Relaxed crystal structures

Al2SiO5 (Imm2), relaxed in r2SCAN:
{"group": "Imm2", "cell": {"a": 2.852, "b": 13.941, "c": 3.719}, "sites": [["Al", "4d", 0, 0.3091, 0.5], ["Si", "2a", 0, 0, 0.2361], ["O", "4d", 0, 0.1008, 0.0107], ["O", "4d", 0, 0.2832, 0.0023], ["O", "2b", 0, 0.5, 0.9515]]}

Al2SiO5 (Pmmn), relaxed in r2SCAN:
{"group": "Pmmn", "origin": 1, "cell": {"a": 2.851, "b": 13.937, "c": 3.719}, "sites": [["Al", "4e", 0, 0.3091, 0.2512], ["Si", "2a", 0, 0, 0.9857], ["O", "4e", 0, 0.1008, 0.7601], ["O", "4e", 0, 0.2833, 0.749], ["O", "2b", 0, 0.5, 0.7989]]}

Al2GeO5 (Imm2), relaxed in r2SCAN:
{"group": "Imm2", "cell": {"a": 2.928, "b": 14.385, "c": 3.696}, "sites": [["Al", "4d", 0, 0.3073, 0.5], ["Ge", "2a", 0, 0, 0.2376], ["O", "4d", 0, 0.1071, 0.0057], ["O", "4d", 0, 0.2819, 0.0014], ["O", "2b", 0, 0.5, -0.0023]]}

Al2SiO5 (C2/c), relaxed in r2SCAN:
{"group": "C2/c", "cell": {"a": 14.104, "b": 3.73, "c": 5.632, "beta": 101.52}, "sites": [["Al", "8f", 0.1901, 0.4984, 0.0951], ["Si", "4e", 0, 0.783, 0.25], ["O", "4a", 0, 0, 0], ["O", "8f", 0.0991, 0.4588, 0.7997], ["O", "8f", 0.2166, 0.002, 0.6083]]}

Al2SiO5 (Imm2), relaxed in r2SCAN:
{"group": "Imm2", "cell": {"a": 8.477, "b": 13.847, "c": 3.727}, "sites": [["Al", "4d", 0, 0.3104, 0.5], ["Al", "8e", 0.3338, 0.3094, 0.4934], ["Si", "2a", 0, 0, 0.7072], ["Si", "4c", 0.3293, 0, 0.2622], ["O", "4d", 0, 0.0991, 0.9487], ["O", "8e", 0.3309, 0.0997, 0.0257], ["O", "4d", 0, 0.2838, 0.0011], ["O", "8e", 0.3337, 0.2831, -0.0057], ["O", "4c", 0.166, 0, 0.4883], ["O", "2b", 0, 0.5, 0.9684]]}

Ga2GeO5 (Imm2), relaxed in r2SCAN:
{"group": "Imm2", "cell": {"a": 3.013, "b": 14.692, "c": 3.859}, "sites": [["Ga", "4d", 0, 0.3099, 0.5], ["Ge", "2a", 0, 0, 0.2455], ["O", "4d", 0, 0.1022, 0.0049], ["O", "4d", 0, 0.2819, 0.0023], ["O", "2b", 0, 0.5, 0.9837]]}
